Relaxed surfaces of Ba3Ca2Ge2N6 (C2/m)

Miller indices refer to the conventional cell with roughly a = 6.8 Å, b = 10.8 Å, c = 13.1 Å, beta = 101.3°. A slab's termination, or an adsorbate's site, needn't be the most stable one. Unless it was free, the lattice is the bulk crystal's, which may come from another functional.

A (11-1) slab (12 Ba, 8 Ca, 8 Ge and 24 N atoms), relaxed in r2SCAN:
52
Lattice="6.3608 0 0 2.0906 13.4399 0 0 0 26.7933" pbc="T T F"
Ba 1.848 8.432 7.985
N 6.388 6.763 8.71
Ba 2.599 12.332 8.92
Ge 4.792 6.014 9.105
N 4.173 4.346 9.285
N 7.233 10.206 9.386
Ba 2.78 2.037 9.494
Ca 1.878 5.449 9.468
N 6.223 13.181 9.46
N 3.542 7.254 9.757
Ca 5.578 8.562 10.212
Ge 6.15 11.483 10.251
N 0.415 1.065 10.478
N 4.523 10.788 10.747
Ge 5.096 0.433 10.995
Ca 5.675 3.416 11.057
N 1.353 4.663 11.488
Ba 2.363 9.79 11.656
N 4.074 1.701 11.857
N 7.19 12.154 11.872
Ca 3.318 6.419 12.072
Ba 3.894 13.223 12.365
N 6.959 7.637 12.451
Ge 6.779 5.751 12.642
N 5.058 5.138 12.991
Ba 2.826 3.354 13.315
Ba 5.625 10.086 13.478
N 3.394 8.302 13.802
Ge 1.672 7.689 14.151
N 1.493 5.803 14.342
Ba 4.557 0.217 14.428
Ca 5.133 7.021 14.721
N 1.262 1.286 14.921
N 4.377 11.739 14.936
Ba 6.088 3.65 15.137
N 7.099 8.777 15.305
Ca 2.776 10.024 15.737
Ge 3.356 13.007 15.799
N 3.928 2.652 16.047
N 8.036 12.375 16.316
Ge 2.301 1.957 16.543
Ca 2.873 4.878 16.581
N 4.909 6.186 17.036
N 2.229 0.259 17.334
Ca 6.573 7.991 17.325
Ba 5.672 11.402 17.299
N 1.218 3.234 17.407
N 4.278 9.094 17.509
Ge 3.66 7.425 17.688
Ba 5.852 1.108 17.873
N 2.064 6.676 18.084
Ba 6.603 5.008 18.808

A (11-1) slab (12 Ba, 8 Ca, 8 Ge and 24 N atoms), relaxed in r2SCAN with the first 20 atoms held:
52
Lattice="6.3608 0 0 2.0906 13.4399 0 0 0 26.3279" pbc="T T F"
Ba 6.004 11.08 11.059
N 2.352 0.214 11.377
N 1.129 3.126 11.548
Ca 6.773 7.808 11.591
Ba 5.151 1.178 11.932
N 4.088 9.084 11.981
Ge 3.898 7.195 12.156
N 2.182 6.558 12.487
Ba 2.874 11.567 12.91
Ba 6.139 4.754 12.953
N 6.831 9.763 13.375
Ge 5.115 9.125 13.707
Ba 1.772 1.703 13.93
N 4.925 7.237 13.882
Ca 2.24 8.513 14.272
N 7.884 13.195 14.314
N 4.571 2.667 14.485
Ba 3.009 5.241 14.803
N 4.192 10.174 14.935
Ca 6.333 11.346 15.182
N 3.356 8.122 8.178
Ba 3.879 0.279 8.376
Ge 1.832 7.517 8.795
Ca 5.284 7.319 8.944
N 1.111 5.89 9.019
N 4.398 11.854 9.007
N 1.212 1.325 9.083
Ba 6.106 3.632 9.123
Ca 2.762 10.184 9.158
N 7.107 8.809 9.558
Ge 3.291 13.047 9.849
N 3.84 2.688 10.12
N 8.048 12.353 10.376
Ge 2.198 1.978 10.57
Ca 2.745 4.926 10.624
N 4.846 6.158 10.993
Ge 4.851 0.958 15.343
N 0.824 4.182 15.671
N 3.339 0.181 16.142
Ge 5.571 3.387 16.12
Ca 6.185 6.4 16.112
Ba 3.13 12.554 16.361
N 1.939 7.722 16.654
N 5.979 1.612 16.786
N 4.497 4.613 17.038
Ca 3.665 9.371 16.982
Ba 2.262 2.678 17.338
N 7.532 10.655 17.292
Ge 7.041 8.906 17.35
N 5.47 8.096 17.739
Ba 6.715 13.041 18.404
Ba 3.692 6.385 18.522

A (11-2) slab (18 Ba, 12 Ca, 12 Ge and 36 N atoms), relaxed in r2SCAN:
78
Lattice="6.3608 0 0 -0.8089 15.8556 0 0 0 28.8335" pbc="T T F"
Ba 2.951 7.516 7.927
Ba 1.35 3.945 8.345
Ba -0.413 15.581 8.443
N 4.244 5.065 8.539
Ca 3.658 12.108 8.728
N 1.135 13.294 8.685
N 1.939 10.191 8.799
N 0.785 6.63 8.859
Ca -0.058 8.932 9.118
N 5.729 2.127 9.201
Ge 0.921 11.612 9.465
Ge 5.477 6.113 9.573
Ge 4.635 3.571 9.668
N 3.876 14.41 9.661
N 5.529 11.135 9.918
N 4.549 7.633 10.128
Ge 2.109 13.992 10.173
Ca 4.061 0.751 10.503
N 3.045 3.012 10.451
N 5.724 4.755 10.917
N 1.136 15.437 10.857
Ca 5.622 13.568 11.017
Ba 3.31 9.683 11.069
N 1.945 12.318 11.124
Ba 2.322 5.818 11.173
Ba 0.875 2.141 11.512
Ba 0.129 10.776 12.669
Ba 5.275 7.042 12.901
Ba 4.155 3.252 13.094
N 1.675 8.226 13.132
N 5.436 0.681 13.202
N 5.388 13.422 13.331
Ca 1.002 15.242 13.255
Ca 3.248 12.265 13.544
N 4.282 9.96 13.681
N 2.916 5.384 13.877
Ge 4.462 14.856 14.074
N 1.848 1.819 14.214
Ge 1.908 6.836 14.447
Ge 2.677 9.377 14.387
N 2.737 14.394 14.619
Ge 0.122 1.356 14.759
N 1.668 10.828 14.956
N 0.303 6.252 15.153
Ca 1.337 3.947 15.289
N 5.557 2.791 15.503
Ca 3.583 0.97 15.578
N 5.51 15.531 15.632
N 2.91 7.986 15.702
Ba 0.43 12.961 15.74
Ba 5.67 9.17 15.933
Ba 4.455 5.436 16.165
Ba 3.71 14.071 17.322
N 2.639 3.895 17.709
Ba 2.263 10.394 17.661
Ca 5.323 2.645 17.816
Ba 1.275 6.529 17.764
N 5.221 11.457 17.917
N 3.448 0.775 17.977
Ca 0.524 15.461 18.331
N 1.54 13.201 18.382
Ge 2.475 2.22 18.661
N 0.036 8.58 18.705
N 5.416 5.078 18.916
N 0.708 1.803 19.172
Ge -0.05 12.642 19.166
Ge 5.468 10.099 19.26
Ge 3.664 4.6 19.369
N 5.217 14.085 19.632
Ca 4.642 7.28 19.716
N 2.645 6.022 20.034
N 3.8 9.582 19.975
N 3.45 2.919 20.148
Ca 0.927 4.104 20.105
N 0.341 11.148 20.295
Ba 4.998 0.632 20.39
Ba 3.235 12.268 20.489
Ba 1.634 8.696 20.906

A (110) slab (12 Ba, 8 Ca, 8 Ge and 24 N atoms), relaxed in r2SCAN:
52
Lattice="6.3608 0 0 -1.3706 13.1895 0 0 0 25.9954" pbc="T T F"
Ba 2.213 3.824 7.874
N 3.945 5.815 8.44
N 0.143 2.321 8.451
Ge 4.991 1.358 8.6
N -0.093 8.205 8.664
Ba 2.454 10.361 8.685
Ge 4.694 7.39 8.85
N 3.587 12.753 8.752
Ba 1.534 0.121 9.078
Ca 1.761 6.94 9.064
N 3.572 2.23 9.318
Ca 5.407 4.216 9.58
N 3.557 8.293 10.071
N 1.267 5.106 10.336
N 1.019 11.099 10.725
Ca -0.571 9.202 10.775
Ba 3.166 12.916 11.364
Ba 2.484 2.939 11.551
Ca 3.332 6.298 11.626
Ge 0.399 5.555 11.905
N 5.051 4.829 11.987
N 1.083 0.46 12.148
Ge -0.001 11.752 12.15
N 4.792 10.798 12.345
Ba 2.606 9.5 12.446
N 0.615 7.346 12.534
Ba 5.845 2.727 13.549
N 1.476 4.881 13.461
N 3.66 1.429 13.651
Ge 2.092 0.475 13.846
N 1.008 11.767 13.848
N 3.4 7.398 14.008
Ge 1.692 6.672 14.091
Ca 5.119 5.929 14.369
Ba -0.394 9.289 14.445
Ba 3.914 12.501 14.632
Ca 2.661 3.025 15.221
N 1.072 1.128 15.271
N 0.824 7.121 15.66
N 4.895 3.935 15.924
Ca 3.044 8.011 16.415
N 4.879 9.997 16.678
Ca 0.329 5.287 16.931
Ba 0.556 12.106 16.918
Ge 3.757 4.837 17.146
N 3.493 12.664 17.243
Ba 5.997 1.866 17.31
N 2.183 4.022 17.331
Ge 3.46 10.869 17.395
N 1.948 9.906 17.544
N 4.506 6.412 17.555
Ba -0.123 8.403 18.122

A (001) slab (6 Ba, 4 Ca, 4 Ge and 12 N atoms), relaxed in r2SCAN:
26
Lattice="6.3608 0 0 -2.8995 5.6614 0 0 0 28.7976" pbc="T T F"
Ba 4.804 1.437 8.125
N 0.673 2.211 8.93
Ge 1.875 3.504 9.258
N 1.434 5.158 9.808
N 3.482 2.953 9.902
Ba 2.122 0.574 10.609
Ba -0.742 2.738 11.328
Ca 2.563 4.325 12.041
N 5.109 0.817 13.041
N -1.563 4.859 12.991
N 1.428 2.359 13.234
Ge 0.45 0.688 13.69
Ca 3.248 0.357 14.22
Ca -1.157 3.062 14.577
Ge 1.64 2.732 15.107
N 0.663 1.061 15.563
N 3.343 2.603 15.757
N 0.754 4.222 15.806
Ca 2.989 4.756 16.757
Ba 2.832 0.682 17.469
Ba -0.031 2.846 18.188
N 4.969 0.466 18.895
N 4.117 3.923 18.989
Ge -2.684 5.577 19.539
N 1.417 1.208 19.868
Ba 3.648 1.983 20.673
